Relaxed crystal structures

Eu5SiO4Cl6 (C2/c), relaxed in r2SCAN:
{"group": "C2/c", "cell": {"a": 8.918, "b": 13.929, "c": 11.103, "beta": 103.42}, "sites": [["Eu", "4e", 0, 0.7004, 0.25], ["Eu", "8f", 0.054, 0.1293, 0.4813], ["Eu", "8f", 0.1519, 0.4212, 0.1316], ["Si", "4e", 0, 0.9223, 0.25], ["O", "8f", 0.0818, 0.0188, 0.8744], ["O", "8f", 0.1291, 0.1484, 0.7126], ["Cl", "4c", 0.25, 0.25, 0], ["Cl", "4e", 0, 0.2545, 0.25], ["Cl", "8f", 0.1308, 0.3507, 0.5478], ["Cl", "8f", 0.176, 0.4694, 0.8601]]}

GeSi2O6 (P4/mmm), relaxed in r2SCAN:
{"group": "P4/mmm", "cell": {"a": 12.047, "c": 12.21}, "sites": [["Si", "8s", 0.18, 0, 0.3712], ["Ge", "8s", 0.3626, 0, 0.1817], ["Si", "8p", 0.1866, 0.3671, 0], ["O", "4m", 0.2084, 0, 0.5], ["O", "4i", 0, 0.5, 0.2205], ["O", "4n", 0.2049, 0.5, 0], ["O", "8s", 0.2944, 0, 0.3047], ["O", "4j", 0.3053, 0.3053, 0], ["O", "8r", 0.1095, 0.1095, 0.3402], ["O", "16u", 0.119, 0.3293, 0.1086]]}

LiAlSiO4 (Pna21), relaxed in r2SCAN:
{"group": "Pna2_1", "cell": {"a": 10.378, "b": 8.211, "c": 5.024}, "sites": [["Li", "4a", 0.2204, 0.7111, 0.252], ["Si", "4a", 0.3539, 0.3769, 0.2428], ["Al", "4a", 0.1573, 0.083, 0.2441], ["O", "4a", 0.0039, 0.1563, 0.193], ["O", "4a", 0.2711, 0.2237, 0.1281], ["O", "4a", 0.1915, 0.0408, 0.5808], ["O", "4a", 0.1795, 0.9016, 0.0583]]}

Si2B2O7 (P6mm), relaxed in r2SCAN:
{"group": "P6mm", "cell": {"a": 18.743, "c": 4.683}, "sites": [["Si", "12f", 0.6661, 0.1686, 0], ["B", "12f", 0.6368, 0.0775, 0.5103], ["O", "6e", 0.5984, 0.1968, -0.0447], ["O", "6e", 0.7561, 0.2439, 0.926], ["O", "12f", 0.6653, 0.1434, 0.3309], ["O", "12f", 0.6446, 0.0902, 0.7974], ["O", "6d", 0.6, 0, 0.3959]]}

SiB4O8 (R3), relaxed in r2SCAN:
{"group": "R3", "cell": {"a": 35.551, "c": 4.464}, "sites": [["Si", "9b", 0.0962, 0.0717, 0], ["Si", "9b", 0.0706, 0.9746, 0.0203], ["B", "9b", 0.1416, 0.1137, 0.5122], ["B", "9b", 0.0833, 0.9409, 0.5479], ["B", "9b", 0.2168, 0.178, 0.473], ["B", "9b", 0.2548, 0.2083, 0.9693], ["B", "9b", 0.3327, 0.2723, 0.9271], ["B", "9b", 0.3672, 0.285, 0.4173], ["B", "9b", 0.4292, 0.2687, 0.3996], ["B", "9b", 0.4597, 0.2615, 0.8973], ["O", "9b", 0.0507, 0.0701, 0.938], ["O", "9b", 0.0912, 0.025, 0.9371], ["O", "9b", 0.1077, 0.0832, 0.349], ["O", "9b", 0.0787, 0.9696, 0.3698], ["O", "9b", 0.1367, 0.1097, 0.8141], ["O", "9b", 0.0942, 0.9525, 0.8389], ["O", "9b", 0.1775, 0.1458, 0.3708], ["O", "9b", 0.2936, 0.2378, 0.8459], ["O", "9b", 0.3989, 0.2782, 0.2946], ["O", "9b", 0.4928, 0.2575, 0.7732], ["O", "9b", 0.222, 0.1827, 0.7773], ["O", "9b", 0.2491, 0.2036, 0.2744], ["O", "9b", 0.3392, 0.287, 0.2189], ["O", "9b", 0.3647, 0.2907, 0.7177], ["O", "9b", 0.4323, 0.2659, 0.7046], ["O", "9b", 0.4547, 0.2616, 0.202]]}

Si3B4O12 (Cmc21), relaxed in r2SCAN:
{"group": "Cmc2_1", "cell": {"a": 21.566, "b": 36.133, "c": 4.616}, "sites": [["Si", "8b", 0.428, 0.0947, 0.0149], ["Si", "8b", 0.3117, 0.191, 0.5], ["Si", "8b", 0.1251, 0.2333, -0.0088], ["B", "8b", 0.4093, 0.0168, 1.0157], ["B", "8b", 0.3792, 0.1251, 0.5256], ["B", "8b", 0.2426, 0.2004, 0.0113], ["B", "8b", 0.058, 0.222, 0.5013], ["O", "8b", 0.406, 0.0109, 0.3123], ["O", "8b", 0.4163, 0.0522, 0.9229], ["O", "8b", 0.4103, 0.1011, 0.3506], ["O", "8b", 0.3854, 0.1217, 0.8182], ["O", "4a", 0.5, 0.1049, 0.9665], ["O", "8b", 0.3421, 0.1518, 0.412], ["O", "8b", 0.2908, 0.1909, 0.8358], ["O", "8b", 0.2508, 0.1989, 0.304], ["O", "8b", 0.3633, 0.2228, 0.4509], ["O", "8b", 0.1871, 0.2111, 0.899], ["O", "8b", 0.1084, 0.2248, 0.325], ["O", "8b", 0.0671, 0.2209, 0.7923], ["O", "4a", 0, 0.2205, 0.3825]]}

Si2B2O7 (Cm), relaxed in r2SCAN:
{"group": "Cm", "cell": {"a": 36.479, "b": 20.514, "c": 4.691, "beta": 90.09}, "sites": [["Si", "4b", 0.1292, 0.4257, 0.5], ["Si", "4b", 0.1969, 0.3327, 0.5], ["Si", "4b", 0.2191, 0.1269, 0.9921], ["Si", "4b", 0.8684, 0.4253, -0.0028], ["Si", "4b", 0.8001, 0.333, 0.0006], ["Si", "4b", 0.7778, 0.127, 0.4921], ["Si", "4b", 0.012, 0.4228, 0.0015], ["B", "4b", 0.0884, 0.4116, 0.0083], ["B", "4b", 0.199, 0.259, 0.009], ["B", "4b", 0.2038, 0.0612, 0.4992], ["B", "4b", 0.9085, 0.4067, 0.5079], ["B", "4b", 0.7981, 0.2592, 0.5095], ["B", "4b", 0.7931, 0.0613, -0.0004], ["B", "4b", 0.9772, 0.3934, 0.5047], ["O", "4b", 0.0537, 0.4091, 0.9017], ["O", "4b", 0.1177, 0.4139, 0.829], ["O", "4b", 0.094, 0.4126, 0.2959], ["O", "2a", 0.143, 0.5, 0.4625], ["O", "4b", 0.162, 0.3767, 0.4218], ["O", "4b", 0.1939, 0.3106, 0.8302], ["O", "4b", 0.1984, 0.2687, 0.297], ["O", "4b", 0.2337, 0.3753, 0.4594], ["O", "4b", 0.2045, 0.1984, 0.9006], ["O", "4b", 0.2078, 0.1129, 0.319], ["O", "4b", 0.202, 0.0719, 0.7851], ["O", "2a", 0.2018, 0, 0.3854], ["O", "4b", 0.9426, 0.3975, 0.3932], ["O", "4b", 0.8795, 0.415, 0.3282], ["O", "4b", 0.9032, 0.4087, 0.7948], ["O", "2a", 0.8559, 0.5, 0.9514], ["O", "4b", 0.8349, 0.3776, 0.9227], ["O", "4b", 0.8035, 0.3107, 0.3305], ["O", "4b", 0.7987, 0.269, 0.7974], ["O", "4b", 0.7632, 0.3753, 0.9608], ["O", "4b", 0.7924, 0.1985, 0.4015], ["O", "4b", 0.7892, 0.1129, 0.8191], ["O", "4b", 0.795, 0.072, 0.2854], ["O", "2a", 0.795, 0, 0.8861], ["O", "2a", 0.004, 0.5, 0.9897], ["O", "4b", 0.0063, 0.3962, 0.3224], ["O", "4b", 0.9835, 0.387, 0.789]]}

Si3B4O12 (Cm), relaxed in r2SCAN:
{"group": "Cm", "cell": {"a": 33.407, "b": 22.564, "c": 4.676, "beta": 85.96}, "sites": [["Si", "4b", 0.0787, 0.0682, 0], ["Si", "4b", 0.1599, 0.1342, -0.0261], ["Si", "4b", 0.2397, 0.0681, -0.0554], ["Si", "4b", -0.0855, 0.0676, 0.0837], ["Si", "4b", -0.164, 0.1418, 0.124], ["Si", "4b", -0.244, 0.0689, 0.1536], ["B", "4b", 0.0345, 0.0821, 0.5328], ["B", "4b", 0.1715, 0.1996, 0.4759], ["B", "4b", 0.2602, 0.1245, 0.4454], ["B", "4b", -0.0409, 0.0807, 0.5716], ["B", "4b", -0.1749, 0.207, 0.6401], ["B", "4b", -0.2785, 0.1118, 0.6795], ["B", "4b", 0.2732, 0.2335, 0.4593], ["B", "4b", 0.2084, 0.2934, 0.4801], ["O", "2a", 0.0916, 0, 0.947], ["O", "2a", -0.1003, 0, 1.0465], ["O", "4b", 0.1923, 0.0812, 0.9321], ["O", "4b", -0.1989, 0.0935, 1.0944], ["O", "4b", 0.1162, 0.1103, 0.9079], ["O", "4b", -0.1214, 0.1124, 1.0276], ["O", "2a", 0.2485, 0, 0.8618], ["O", "2a", -0.2452, 0, 1.0705], ["O", "4b", 0.0666, 0.0782, 0.3375], ["O", "4b", 0.1585, 0.1564, 0.3029], ["O", "4b", 0.2534, 0.0789, 0.2653], ["O", "4b", -0.0731, 0.0768, 0.409], ["O", "4b", -0.1633, 0.1627, 0.4549], ["O", "4b", -0.2574, 0.0755, 0.4915], ["O", "4b", 0.0407, 0.0842, 0.8169], ["O", "4b", 0.1728, 0.1891, 0.7633], ["O", "4b", 0.2646, 0.113, 0.7279], ["O", "4b", -0.047, 0.0811, 0.8622], ["O", "4b", -0.172, 0.1993, 0.9269], ["O", "4b", -0.2744, 0.1063, 0.9663], ["O", "4b", -0.0033, 0.083, 0.4373], ["O", "4b", 0.26, 0.1816, 0.3491], ["O", "4b", 0.1829, 0.2537, 0.3712], ["O", "4b", 0.3109, 0.2396, 0.5455], ["O", "4b", 0.1954, 0.3464, 0.5858], ["O", "4b", 0.2491, 0.283, 0.4834]]}

Si7B6O23 (Ima2), relaxed in r2SCAN:
{"group": "Ima2", "cell": {"a": 19.495, "b": 37.377, "c": 4.72}, "sites": [["Si", "8c", 0.1708, -0.0145, -0.0086], ["Si", "8c", 0.0947, 0.0572, 0.0003], ["Si", "8c", 0.1696, 0.1304, 0.0276], ["Si", "4b", 0.25, 0.2257, 0.5038], ["B", "8c", 0.108, -0.0355, 0.5016], ["B", "8c", 0.0188, 0.0495, 0.5099], ["B", "8c", 0.1617, 0.1691, 0.5252], ["O", "8c", 0.1537, 0.0275, 0.951], ["O", "4b", 0.25, 0.12, 1.0354], ["O", "4b", 0.25, -0.0215, 0.9158], ["O", "8c", 0.1252, 0.0962, 0.9342], ["O", "8c", 0.1588, -0.0261, 0.3179], ["O", "8c", 0.0724, 0.0554, 0.3305], ["O", "8c", 0.1449, 0.1423, 0.3416], ["O", "8c", 0.1212, -0.0374, 0.7844], ["O", "8c", 0.0294, 0.0498, 0.7953], ["O", "8c", 0.1584, 0.1633, 0.8098], ["O", "8c", 0.0442, -0.0426, 0.3946], ["O", "8c", 0.1834, 0.2015, 0.4266], ["O", "4b", 0.25, 0.2627, 0.3318]]}

Si7B6O23 (Ima2), relaxed in HSE06:
{"group": "Ima2", "cell": {"a": 19.069, "b": 38.966, "c": 4.741}, "sites": [["Si", "8c", 0.1683, -0.0045, -0.0086], ["Si", "8c", 0.0887, 0.0651, -0.0059], ["Si", "8c", 0.1674, 0.1351, 0.012], ["Si", "4b", 0.25, 0.2265, 0.4909], ["B", "8c", 0.1091, -0.0295, 0.4997], ["B", "8c", 0.0118, 0.0562, 0.5024], ["B", "8c", 0.1589, 0.1721, 0.5093], ["O", "8c", 0.1462, 0.0352, 0.9546], ["O", "4b", 0.25, 0.1261, 0.02], ["O", "4b", 0.25, -0.0089, 0.9197], ["O", "8c", 0.1239, 0.1016, 0.9247], ["O", "8c", 0.1562, -0.016, 0.3154], ["O", "8c", 0.0634, 0.0654, 0.3194], ["O", "8c", 0.1419, 0.147, 0.3224], ["O", "8c", 0.1214, -0.0279, 0.7816], ["O", "8c", 0.0229, 0.0584, 0.7849], ["O", "8c", 0.1542, 0.166, 0.7909], ["O", "8c", 0.0497, -0.0442, 0.3937], ["O", "8c", 0.1819, 0.2033, 0.4171], ["O", "4b", 0.25, 0.2617, 0.3153]]}

GeSi4O10 (P4/mcc), relaxed in r2SCAN:
{"group": "P4/mcc", "cell": {"a": 8.584, "c": 14.164}, "sites": [["Si", "16n", 0.7459, 0.5767, 0.1081], ["Ge", "4f", 0, 0.5, 0.25], ["O", "8m", 0.8029, 0.5954, 0], ["O", "16n", 0.6013, 0.6926, 0.1274], ["O", "16n", 0.8868, 0.6197, 0.1787]]}

Si7B6O23 (P1), relaxed in r2SCAN:
{"group": "P1", "cell": {"a": 49.913, "b": 6.847, "c": 4.681, "alpha": 69.89, "beta": 87.56, "gamma": 124.23}, "sites": [["Si", "1a", 0.0149, -0.144, 0.065], ["Si", "1a", 0.0599, 0.0036, 0.4704], ["Si", "1a", 0.1057, -0.3881, 0.144], ["Si", "1a", 0.2154, 0.0626, 0.3949], ["Si", "1a", 0.2623, -0.323, 1.0809], ["Si", "1a", 0.372, 0.1197, 0.3373], ["Si", "1a", 0.4191, -0.2647, 1.0228], ["Si", "1a", 0.4991, 0.0726, 0.8182], ["Si", "1a", 0.5463, -0.3117, 0.4741], ["Si", "1a", 0.656, 0.1335, 0.6728], ["Si", "1a", 0.7029, -0.2523, 0.3298], ["Si", "1a", 0.8123, 0.1782, 0.5358], ["Si", "1a", 0.8594, -0.2065, 0.1923], ["Si", "1a", 0.9691, 0.248, 0.388], ["B", "1a", 0.0868, -0.2724, 0.6051], ["B", "1a", 0.1774, -0.0794, 0.9943], ["B", "1a", 0.2444, -0.2002, 0.5382], ["B", "1a", 0.334, -0.0243, 0.9376], ["B", "1a", 0.4013, -0.1409, 0.4797], ["B", "1a", 0.5169, -0.0516, 0.3835], ["B", "1a", 0.5843, -0.167, 0.8948], ["B", "1a", 0.674, 0.0112, 0.2369], ["B", "1a", 0.7408, -0.1126, 0.7529], ["B", "1a", 0.8301, 0.0541, 0.1011], ["B", "1a", 0.8974, -0.0628, 0.6134], ["B", "1a", 0.9881, 0.1329, 0.9479], ["O", "1a", 0.0022, 0.0237, 0.8892], ["O", "1a", 0.0727, -0.1629, 0.4496], ["O", "1a", 0.1458, -0.2039, 0.9617], ["O", "1a", 0.2303, -0.0917, 0.3812], ["O", "1a", 0.3023, -0.1512, 0.9061], ["O", "1a", 0.3871, -0.033, 0.3227], ["O", "1a", 0.4591, -0.0956, 0.8601], ["O", "1a", 0.5311, -0.1591, 0.3217], ["O", "1a", 0.616, -0.039, 0.7061], ["O", "1a", 0.6881, -0.0969, 0.1756], ["O", "1a", 0.7724, 0.0092, 0.5675], ["O", "1a", 0.8442, -0.0537, 1.0398], ["O", "1a", 0.9291, 0.0633, 0.426], ["O", "1a", 0.0254, -0.1013, 0.371], ["O", "1a", 0.0494, -0.0399, 0.8292], ["O", "1a", 0.0991, -0.3631, 0.466], ["O", "1a", 0.0883, -0.2952, 0.9041], ["O", "1a", 0.2044, 0.0194, 0.7539], ["O", "1a", 0.1826, -0.0487, 0.2648], ["O", "1a", 0.2562, -0.2953, 0.4021], ["O", "1a", 0.2464, -0.2178, 0.8348], ["O", "1a", 0.361, 0.0759, 0.6966], ["O", "1a", 0.3391, 0.0069, 0.208], ["O", "1a", 0.4131, -0.2361, 0.3438], ["O", "1a", 0.4034, -0.1576, 0.7757], ["O", "1a", 0.505, 0.0426, 0.1634], ["O", "1a", 0.5149, -0.0343, 0.6643], ["O", "1a", 0.5572, -0.2693, 0.7802], ["O", "1a", 0.5792, -0.1973, 0.2007], ["O", "1a", 0.662, 0.105, 1.0167], ["O", "1a", 0.6721, 0.0299, 0.517], ["O", "1a", 0.7139, -0.2102, 0.6359], ["O", "1a", 0.7357, -0.1414, 1.0582], ["O", "1a", 0.8182, 0.1485, 0.8805], ["O", "1a", 0.8281, 0.0716, 0.3818], ["O", "1a", 0.8704, -0.1644, 0.4984], ["O", "1a", 0.8923, -0.0925, 0.9191], ["O", "1a", 0.9756, 0.2219, 0.7298], ["O", "1a", 0.9867, 0.1571, 0.2246], ["O", "1a", 0.0901, 0.3105, 0.2395], ["O", "1a", 0.2447, 0.3728, 0.1738], ["O", "1a", 0.401, 0.4303, 0.116], ["O", "1a", 0.5173, 0.378, 0.5894], ["O", "1a", 0.6735, 0.4378, 0.4456], ["O", "1a", 0.8304, 0.4833, 0.3075], ["O", "1a", 0.9846, 0.5496, 0.1686]]}

Si7B6O23 (R3), relaxed in r2SCAN:
{"group": "R3", "cell": {"a": 16.928, "c": 12.402}, "sites": [["Si", "3a", 0, 0, 0.04], ["Si", "3a", 0, 0, 0.2994], ["Si", "9b", 0.0781, 0.3092, 0.0653], ["Si", "9b", 0.0905, 0.3209, 0.3205], ["Si", "9b", 0.3082, 0.2216, 0.0273], ["Si", "9b", 0.3013, 0.2294, 0.2798], ["B", "9b", 0.1505, 0.6117, 0.012], ["B", "9b", 0.1633, 0.6114, 0.3628], ["B", "9b", 0.5521, 0.1632, 0.0369], ["B", "9b", 0.5356, 0.1545, 0.3407], ["O", "3a", 0, 0, 0.1697], ["O", "9b", 0.1007, 0.3296, 0.1913], ["O", "9b", 0.2803, 0.2127, 0.153], ["O", "9b", 0.1039, 0.0576, -0.0044], ["O", "9b", 0.1708, 0.359, -0.0037], ["O", "9b", 0.243, 0.6661, 0.0089], ["O", "9b", 0.3343, 0.9897, 0.0268], ["O", "9b", 0.4177, 0.2795, 0.0131], ["O", "9b", 0.4803, 0.5914, 0.025], ["O", "9b", 0.5531, 0.9044, 0.0032], ["O", "9b", 0.6438, 0.2229, 0.0375], ["O", "9b", 0.7033, 0.5084, 0.036], ["O", "9b", 0.7996, 0.8321, 0.0451], ["O", "9b", 0.8816, 0.1452, -0.0182], ["O", "9b", 0.9291, 0.4457, 0.037], ["O", "9b", 0.0089, 0.7364, -0.0361]]}
